Relaxed surfaces of Nd3Fe3Sc2O12 (Ia-3d)

Miller indices refer to the conventional cell with roughly a = 12.9 Å. A slab's termination, or an adsorbate's site, needn't be the most stable one. Unless it was free, the lattice is the bulk crystal's, which may come from another functional.

A (100) slab (24 Fe, 24 Nd, 96 O and 16 Sc atoms), relaxed in r2SCAN+U with the first 68 atoms held:
160
Lattice="12.7983 0 0 0 12.7983 0 0 0 28.3183" pbc="T T F"
O 1.95 0.376 11.845
O 10.848 6.023 11.845
O 4.449 6.775 11.845
O 8.35 12.422 11.845
O 12.084 1.95 12.183
O 0.715 4.449 12.183
O 7.114 8.35 12.183
O 5.684 10.848 12.183
Sc 0 0 12.559
Sc 6.399 0 12.559
Fe 3.2 1.6 12.559
Nd 9.599 1.6 12.559
Nd 3.2 4.799 12.559
Fe 9.599 4.799 12.559
Sc 0 6.399 12.559
Sc 6.399 6.399 12.559
Fe 3.2 7.999 12.559
Nd 9.599 7.999 12.559
Nd 3.2 11.199 12.559
Fe 9.599 11.199 12.559
O 7.114 1.95 12.936
O 5.684 4.449 12.936
O 12.084 8.35 12.936
O 0.715 10.848 12.936
O 4.449 0.376 13.274
O 8.35 6.023 13.274
O 1.95 6.775 13.274
O 10.848 12.422 13.274
O 2.485 2.823 13.809
O 10.313 3.576 13.809
O 3.914 9.222 13.809
O 8.884 9.975 13.809
Nd 0 3.2 14.159
Fe 6.399 3.2 14.159
Fe 0 9.599 14.159
Nd 6.399 9.599 14.159
O 0.376 0.715 14.51
O 12.422 5.684 14.51
O 6.023 7.114 14.51
O 6.775 12.084 14.51
O 9.222 1.249 15.044
O 3.576 5.15 15.044
O 9.975 7.648 15.044
O 2.823 11.549 15.044
O 5.15 2.485 15.383
O 7.648 3.914 15.383
O 1.249 8.884 15.383
O 11.549 10.313 15.383
Fe 1.6 0 15.759
Nd 4.799 0 15.759
Fe 7.999 0 15.759
Nd 11.199 0 15.759
Sc 3.2 3.2 15.759
Sc 9.599 3.2 15.759
Nd 1.6 6.399 15.759
Fe 4.799 6.399 15.759
Nd 7.999 6.399 15.759
Fe 11.199 6.399 15.759
Sc 3.2 9.599 15.759
Sc 9.599 9.599 15.759
O 11.549 2.485 16.135
O 1.249 3.914 16.135
O 7.648 8.884 16.135
O 5.15 10.313 16.135
O 2.823 1.249 16.474
O 9.975 5.15 16.474
O 3.576 7.648 16.474
O 9.222 11.549 16.474
Nd -0.001 3.199 7.958
Nd 6.4 9.598 7.958
O 12.437 0.914 8.161
O 0.362 5.484 8.162
O 6.761 7.314 8.161
O 6.037 11.882 8.162
O 3.511 1.239 8.738
O 9.287 5.16 8.737
O 2.888 7.638 8.738
O 9.91 11.559 8.737
O 7.757 2.31 9.083
O 5.041 4.089 9.083
O 11.44 8.709 9.083
O 1.358 10.488 9.083
Fe 11.203 0.027 9.292
Fe 1.596 6.371 9.292
Fe 7.995 6.426 9.292
Fe 4.803 12.77 9.293
Nd 7.981 0.02 9.436
Nd 4.817 6.378 9.435
Nd 11.216 6.42 9.436
Nd 1.582 12.777 9.435
Sc 3.378 3.164 9.493
Sc 9.419 3.235 9.493
Sc 3.021 9.564 9.493
Sc 9.778 9.633 9.493
O 1.288 2.66 9.671
O 11.51 3.738 9.671
O 5.11 9.06 9.671
O 7.688 10.138 9.671
O 10.017 1.271 10.083
O 2.782 5.127 10.086
O 9.181 7.67 10.084
O 3.617 11.527 10.086
O 5.984 0.666 10.618
O 6.813 5.733 10.618
O 0.415 7.065 10.618
O 12.384 12.133 10.618
Nd 6.4 3.199 10.791
Nd 0 9.599 10.79
Fe 0 3.2 10.984
Fe 6.399 9.599 10.985
O 3.955 2.81 11.352
O 8.843 3.589 11.351
O 2.445 9.209 11.352
O 10.354 9.989 11.351
O 6.744 0.752 16.985
O 6.038 5.677 16.992
O 12.451 7.153 16.985
O 0.362 12.075 16.993
Fe 0.007 3.194 17.42
Nd 6.472 3.188 17.351
Fe 6.39 9.593 17.421
Nd 12.727 9.59 17.352
O 8.832 2.827 17.668
O 3.932 3.611 17.672
O 10.368 9.229 17.669
O 2.473 10.002 17.676
O 1.959 5.993 18.342
O 10.881 0.313 18.364
O 12.092 4.555 18.44
O 8.317 6.716 18.362
O 7.101 10.956 18.441
O 4.437 12.387 18.358
O 0.803 1.917 18.515
O 5.595 8.315 18.52
Sc 6.478 0.014 18.848
Sc 0.048 0.053 18.832
Sc 6.354 6.45 18.83
Sc 12.714 6.41 18.845
Nd 3.119 1.588 18.881
Nd 9.803 4.734 18.948
Nd 3.278 7.985 18.871
Nd 9.389 11.135 18.946
Fe 9.552 1.605 19.038
Fe 3.284 4.82 18.976
Fe 9.645 8.006 19.036
Fe 3.104 11.219 18.988
O 5.616 1.872 19.406
O 0.79 8.254 19.413
O 6.73 4.458 19.5
O 12.485 10.856 19.503
O 8.281 0.327 19.606
O 4.458 6.104 19.61
O 10.914 6.726 19.605
O 1.942 12.518 19.616
O 10.044 2.896 20.175
O 9.155 9.296 20.174
Fe 5.435 3.463 20.306
Fe 0.963 9.838 20.315
O 3.57 3.485 20.37
O 2.809 9.907 20.366

A (110) slab (24 Fe, 24 Nd, 96 O and 16 Sc atoms, net moment 2 μB), relaxed in r2SCAN+U:
160
Lattice="11.0837 0 0 -3.6946 10.4498 0 0 0 33.6195" pbc="T T F"
O 6.773 8.608 7.754
O -0.512 2.894 8.094
Sc -1.548 4.712 8.121
Sc 7.259 10.373 8.092
O 7.349 2.153 8.341
O 7.585 5.286 8.253
O -0.411 6.269 8.463
Fe 6.645 6.976 8.646
O 2.433 8.854 8.671
Fe 6.531 3.672 8.833
O 4.66 3.56 8.864
Nd -0.003 8.591 9.019
Nd 2.9 2.134 9.108
O -2.11 10.394 9.09
O 9.66 0.689 9.25
Nd 7.325 0.254 9.517
O 4.319 0.382 9.555
Fe 10.1 2.428 9.836
O 3.034 5.846 9.762
O -1.428 4.25 10.033
Fe 2.927 7.672 10.031
O 0.968 2.791 10.4
Nd 0.839 5.242 10.355
O 6.081 6.714 10.473
O 6.848 3.976 10.725
O 1.112 7.601 10.686
O -1.505 8.263 10.927
Fe -2.539 9.842 11.006
Nd 4.59 4.68 11.082
Nd 8.26 5.925 11.186
O 3.586 2.429 11.25
O 3.873 8.783 11.255
Fe 4.554 0.826 11.353
O 9.249 1.996 11.387
O 6.411 1.026 11.528
O 6.828 9.494 11.556
Sc 5.603 7.96 12.103
O 2.308 4.688 12.215
O -0.544 5.898 12.16
Sc 7.437 2.723 12.267
O 1.507 0.605 12.433
Sc 1.833 2.664 12.371
Sc 0.023 7.9 12.403
O 0.529 9.931 12.603
O 4.652 6.212 12.977
O 8.313 4.444 13.071
O 7.343 7.095 13.096
O 5.664 3.429 13.199
Nd 10.229 0.656 13.298
O 0.094 3.014 13.428
Nd 2.859 9.853 13.386
Fe -0.935 4.596 13.467
Fe 2.846 5.964 13.475
O 1.803 7.545 13.467
O 7.972 1.429 13.863
O 5.102 9.103 13.854
O 2.803 2.44 14.214
O -0.92 8.098 14.226
Nd 6.442 5.301 14.513
Fe -2.776 7.902 14.509
Nd 2.821 0.05 14.616
Fe 4.654 2.664 14.58
O 5.103 0.868 14.943
O -3.158 9.709 14.894
O -0.467 5.231 15.169
O 2.425 5.348 15.21
Fe 8.377 2.004 15.624
Fe 4.683 8.553 15.624
O 10.211 1.574 15.668
Nd 0.966 3.315 15.714
Nd 0.983 7.245 15.727
O 2.852 8.992 15.689
O 7.921 6.679 15.894
O 7.959 3.813 16
O 5.045 3.893 15.956
O 5.025 6.739 16.017
O 1.816 1.199 16.607
O 0.159 9.357 16.616
Sc 0.054 0.062 16.791
Sc 5.597 0.068 16.826
Sc -1.821 5.284 16.767
Sc 3.723 5.277 16.843
O 7.359 1.196 17.002
O 5.698 9.35 17.01
O 2.419 3.816 17.614
O -0.497 3.9 17.647
O -0.513 6.743 17.605
O 2.385 6.683 17.722
Nd 6.526 3.307 17.923
Nd 6.517 7.235 17.887
O -2.681 8.986 17.915
O 4.686 1.587 17.96
Fe 2.849 2.008 17.977
Fe -0.846 8.557 18.004
O 5.082 5.209 18.444
O 7.975 5.351 18.399
O 10.651 0.863 18.675
O 2.381 9.713 18.733
Nd 8.357 0.041 19.003
Fe -0.898 2.664 19.015
Nd 0.901 5.312 19.102
Fe 2.76 7.903 19.115
O 8.346 2.434 19.398
O 4.615 8.073 19.394
O 2.432 1.433 19.728
O -0.448 9.104 19.785
Fe 4.608 4.578 20.149
Fe 8.413 5.981 20.122
O 7.348 7.544 20.141
O 5.643 3.004 20.25
Nd -2.696 9.844 20.192
Nd 4.686 0.678 20.348
O 0.107 3.449 20.382
O 2.774 4.428 20.53
O 1.803 7.093 20.537
O -0.872 6.235 20.664
O 6.055 9.882 20.969
O 7.076 0.62 21.207
Sc 5.572 7.865 21.215
Sc 1.851 2.713 21.298
Sc 7.421 2.675 21.305
O 7.878 4.712 21.369
O 4.985 5.871 21.469
Sc 0.079 7.978 21.548
O 0.819 1.003 22.008
O 1.31 9.508 22.047
Fe 10.059 0.772 22.212
O 3.525 1.905 22.283
O 9.243 2.425 22.331
Nd 2.735 5.924 22.428
O -1.689 8.777 22.432
Nd -0.966 4.689 22.514
Fe 3.021 9.855 22.624
O 4.051 8.261 22.707
O 1.298 4.055 22.817
O 6.66 7.568 22.937
O 0.579 6.774 23.198
O 6.834 2.92 23.285
Nd 6.375 5.165 23.263
O 4.094 4.145 23.647
Fe -2.625 7.595 23.622
O 8.582 5.782 23.889
Nd 1.605 0.142 24.014
O 9.964 0.314 24.032
Fe 3.97 2.284 23.996
O 3.934 0.455 24.358
O 7.129 0.035 24.483
Nd 8.529 2.128 24.505
Nd 5.527 8.535 24.604
Fe 1.077 3.774 24.693
O -0.739 3.526 24.778
O 2.156 2.303 24.88
Fe 1.211 7.095 24.997
O 7.941 8.755 25
O 5.165 6.186 25.176
O 2.101 5.33 25.367
Sc 5.405 0.067 25.505
Sc 4.02 4.653 25.536
O 4.84 2.632 25.612
O 1.471 8.696 25.923

A (100) slab (24 Fe, 24 Nd, 96 O and 16 Sc atoms), relaxed in r2SCAN+U with the first 64 atoms held:
160
Lattice="12.7983 0 0 0 12.7983 0 0 0 27.7838" pbc="T T F"
Sc 0 0 11.674
Sc 6.399 0 11.674
Fe 3.2 1.6 11.674
Nd 9.599 1.6 11.674
Nd 3.2 4.799 11.674
Fe 9.599 4.799 11.674
Sc 0 6.399 11.674
Sc 6.399 6.399 11.674
Fe 3.2 7.999 11.674
Nd 9.599 7.999 11.674
Nd 3.2 11.199 11.674
Fe 9.599 11.199 11.674
O 7.114 1.95 12.051
O 5.684 4.449 12.051
O 12.084 8.35 12.051
O 0.715 10.848 12.051
O 4.449 0.376 12.389
O 8.35 6.023 12.389
O 1.95 6.775 12.389
O 10.848 12.422 12.389
O 2.485 2.823 12.923
O 10.313 3.576 12.923
O 3.914 9.222 12.923
O 8.884 9.975 12.923
Nd 0 3.2 13.274
Fe 6.399 3.2 13.274
Fe 0 9.599 13.274
Nd 6.399 9.599 13.274
O 0.376 0.715 13.625
O 12.422 5.684 13.625
O 6.023 7.114 13.625
O 6.775 12.084 13.625
O 9.222 1.249 14.159
O 3.576 5.15 14.159
O 9.975 7.648 14.159
O 2.823 11.549 14.159
O 5.15 2.485 14.498
O 7.648 3.914 14.498
O 1.249 8.884 14.498
O 11.549 10.313 14.498
Fe 1.6 0 14.874
Nd 4.799 0 14.874
Fe 7.999 0 14.874
Nd 11.199 0 14.874
Sc 3.2 3.2 14.874
Sc 9.599 3.2 14.874
Nd 1.6 6.399 14.874
Fe 4.799 6.399 14.874
Nd 7.999 6.399 14.874
Fe 11.199 6.399 14.874
Sc 3.2 9.599 14.874
Sc 9.599 9.599 14.874
O 11.549 2.485 15.25
O 1.249 3.914 15.25
O 7.648 8.884 15.25
O 5.15 10.313 15.25
O 2.823 1.249 15.588
O 9.975 5.15 15.588
O 3.576 7.648 15.588
O 9.222 11.549 15.588
O 6.775 0.715 16.123
O 6.023 5.684 16.123
O 12.422 7.114 16.123
O 0.376 12.084 16.123
O 3.54 1.245 7.749
O 9.259 5.154 7.749
O 2.821 7.638 7.785
O 9.977 11.559 7.785
O 7.862 2.323 8.188
O 4.937 4.076 8.188
O 11.356 8.712 8.179
O 1.443 10.485 8.179
Sc 3.232 3.098 8.542
Sc 9.567 3.302 8.542
Nd 8.051 0.03 8.6
Nd 4.747 6.369 8.6
Nd 11.032 6.421 8.62
Sc 3.191 9.581 8.583
Sc 9.608 9.616 8.583
Nd 1.766 12.776 8.62
Fe 4.725 0.189 8.725
Fe 8.073 6.21 8.725
Fe 1.694 6.559 8.662
Fe 11.105 12.638 8.662
O 1.269 2.378 8.841
O 11.529 4.022 8.841
O 5.111 8.781 8.844
O 7.687 10.416 8.844
O 10.097 1.251 9.185
O 2.701 5.148 9.185
O 9.121 7.695 9.239
O 3.677 11.502 9.239
O 6.153 0.722 9.746
O 6.646 5.677 9.746
O 0.306 7.082 9.679
O 12.492 12.115 9.679
Nd 6.399 3.2 9.836
Nd 0 9.599 9.806
Fe 0 3.2 9.94
Fe 6.399 9.599 9.934
O 3.915 2.787 10.417
O 8.883 3.612 10.417
O 2.449 9.153 10.407
O 10.349 10.045 10.407
O 4.401 6.742 10.936
O 8.397 12.456 10.936
O 1.969 0.343 10.963
O 10.829 6.056 10.963
O 12.102 1.947 11.266
O 0.696 4.452 11.266
O 7.082 8.352 11.271
O 5.716 10.845 11.271
Fe 0 3.2 16.443
Fe 6.399 9.599 16.442
Nd 6.399 3.2 16.456
Nd 0 9.599 16.453
O 8.883 2.832 16.81
O 3.916 3.567 16.81
O 10.32 9.228 16.807
O 2.478 9.969 16.807
O 10.848 0.379 17.37
O 1.951 6.02 17.37
O 8.349 6.765 17.379
O 4.45 12.433 17.379
O 0.669 1.929 17.641
O 12.129 4.471 17.641
O 5.736 8.324 17.641
O 7.062 10.873 17.641
Nd 3.091 1.588 17.982
Nd 9.707 4.811 17.982
Nd 3.306 7.985 17.98
Nd 9.493 11.212 17.98
Sc 6.401 0.024 18.133
Fe 9.632 1.638 18.121
Fe 3.167 4.762 18.121
Sc 0.008 6.419 18.133
Sc 6.397 6.375 18.133
Fe 9.561 8.035 18.113
Fe 3.238 11.163 18.113
Sc 12.79 12.778 18.133
O 5.56 1.931 18.558
O 7.238 4.468 18.558
O 0.87 8.305 18.568
O 11.928 10.893 18.568
O 8.349 0.393 18.693
O 4.449 6.006 18.693
O 10.86 6.81 18.693
O 1.938 12.387 18.693
O 10.434 2.911 19.23
O 2.364 3.488 19.23
O 8.761 9.307 19.224
O 4.037 9.89 19.224
Fe 0 9.599 19.531
Nd 0 3.2 19.561
Fe 6.399 3.2 19.573
Nd 6.399 9.599 19.559
O 12.562 0.848 20.045
O 0.236 5.552 20.045
O 6.642 7.241 20.045
O 6.157 11.956 20.045

A (211) slab (24 Fe, 24 Nd, 96 O and 16 Sc atoms, net moment 0.5 μB), relaxed in r2SCAN+U with the first 64 atoms held:
160
Lattice="11.0837 0 0 0 18.0995 0 0 0 26.5339" pbc="T T F"
O 6.863 3.753 11.174
O 1.321 5.296 11.174
O 4.611 12.462 11.253
O 10.153 14.688 11.253
O 9.145 0.874 11.551
O 3.603 8.176 11.551
Nd 2.771 3.394 11.679
Nd 8.313 5.656 11.679
Fe 2.771 12.443 11.679
Fe 8.313 14.706 11.679
O 3.603 1.113 11.965
O 9.145 7.937 11.965
O 8.32 10.934 12.135
O 2.778 16.215 12.135
Sc 1.847 0 12.332
Sc 7.389 0 12.332
Fe 10.16 2.262 12.332
Fe 4.618 6.787 12.332
Sc 1.847 9.05 12.332
Sc 7.389 9.05 12.332
Fe 10.16 11.312 12.332
Fe 4.618 15.837 12.332
O 0.917 1.884 12.529
O 6.458 7.165 12.529
O 5.633 10.163 12.698
O 0.091 16.986 12.698
Fe 6.465 3.394 12.985
Fe 0.924 5.656 12.985
Nd 6.465 12.443 12.985
Nd 0.924 14.706 12.985
O 0.091 9.924 13.113
O 5.633 17.226 13.113
O 4.625 3.412 13.411
O 10.167 5.638 13.411
O 10.558 12.701 13.549
O 2.373 12.803 13.49
O 7.915 14.346 13.49
O 5.016 14.448 13.549
O 6.893 1.645 13.558
O 1.351 7.405 13.558
O 1.939 4.286 13.797
O 7.48 4.764 13.797
O 9.733 2.64 14.133
O 4.191 6.409 14.133
O 2.778 9.821 14.062
O 8.32 17.328 14.062
Nd 4.618 1.131 14.291
Nd 10.16 7.919 14.291
Fe 4.618 10.181 14.291
Fe 10.16 16.968 14.291
O 2.343 0.239 14.37
O 7.885 8.81 14.37
Nd 0.924 2.262 14.944
Sc 3.695 4.525 14.944
Sc 9.236 4.525 14.944
Nd 6.465 6.787 14.944
Nd 0.924 11.312 14.944
O 5.016 11.929 14.885
Sc 3.695 13.575 14.944
Sc 9.236 13.575 14.944
O 10.558 15.22 14.885
Nd 6.465 15.837 14.944
O 7.915 11.929 15.003
O 2.373 15.22 15.003
Fe 2.839 12.496 8.026
Fe 8.381 14.653 8.026
O 1.027 12.536 8.223
O 6.569 14.613 8.223
O 3.105 10.747 8.469
O 8.647 16.403 8.469
O 9.296 13.204 8.571
O 3.754 13.945 8.571
O 10.055 1.163 8.909
O 4.514 7.887 8.909
O 6.086 11.615 9.055
O 0.544 15.535 9.055
O 9.808 9.44 9.196
O 4.266 17.709 9.195
Fe 0.789 1.425 9.334
Fe 6.331 7.625 9.334
Nd 0.853 10.477 9.305
Nd 6.395 16.672 9.304
O 1.363 3.198 9.529
O 6.905 5.852 9.529
Sc 5.543 13.449 9.625
Sc 0.001 13.7 9.625
Nd 8.256 11.287 9.706
Nd 2.714 15.863 9.706
Nd 8.285 2.078 9.843
O 4.446 2.862 9.813
O 9.988 6.187 9.813
Nd 2.743 6.972 9.843
Sc 5.518 4.513 9.981
Sc 11.06 4.536 9.982
Nd 4.676 10.206 10.193
Nd 10.218 16.943 10.194
Fe 4.587 1.044 10.311
Fe 10.129 8.006 10.312
O 6.893 9.157 10.284
O 1.351 17.992 10.285
O 6.525 0.743 10.48
O 0.983 8.307 10.481
O 10.603 11.806 10.591
O 5.061 15.343 10.591
O 7.31 13.347 10.875
O 1.768 13.802 10.875
O 9.666 3.615 11.054
O 4.124 5.434 11.054
O 2.323 10.68 11.162
O 7.864 16.469 11.161
O 10.623 0.236 15.477
O 5.089 8.816 15.481
Fe 8.292 10.176 15.627
Fe 2.747 16.972 15.63
Nd 8.353 1.167 15.698
O 8.762 6.415 15.723
Nd 2.826 7.898 15.697
O 3.206 2.653 15.758
O 10.178 9.799 15.814
O 4.626 17.358 15.825
O 10.981 4.208 16.047
O 5.417 4.859 16.055
O 10.672 12.852 16.227
O 5.13 14.294 16.227
O 6.063 1.683 16.324
O 8.305 3.412 16.414
O 2.749 5.647 16.378
O 0.528 7.365 16.363
O 2.456 12.701 16.477
O 7.995 14.449 16.475
Nd 6.352 12.476 16.759
Nd 0.81 14.67 16.759
Fe 0.946 5.543 16.925
Fe 6.47 3.515 16.951
O 1.724 9.953 16.969
O 7.251 17.198 16.973
O 7.201 10.25 17.095
O 1.653 16.9 17.097
Sc 0.013 0.036 17.434
Sc 5.424 0.171 17.404
O 1.025 1.803 17.402
O 6.622 7.24 17.411
Sc 10.973 8.913 17.402
Sc 5.583 8.988 17.443
Fe 2.988 11.215 17.425
Fe 8.512 15.937 17.43
Fe 2.855 2.288 17.673
Fe 8.458 6.769 17.659
O 9.458 1.146 17.784
O 3.937 7.882 17.775
O 4.703 10.984 17.856
O 10.233 16.152 17.851
Nd 10.111 3.387 18.121
Nd 4.455 5.596 18.136
O 3.928 0.928 18.274
O 9.458 8.188 18.262
O 8.93 5.281 18.525
O 2.982 3.847 18.621
O 6.038 4.027 18.6
O 0.867 4.846 18.577
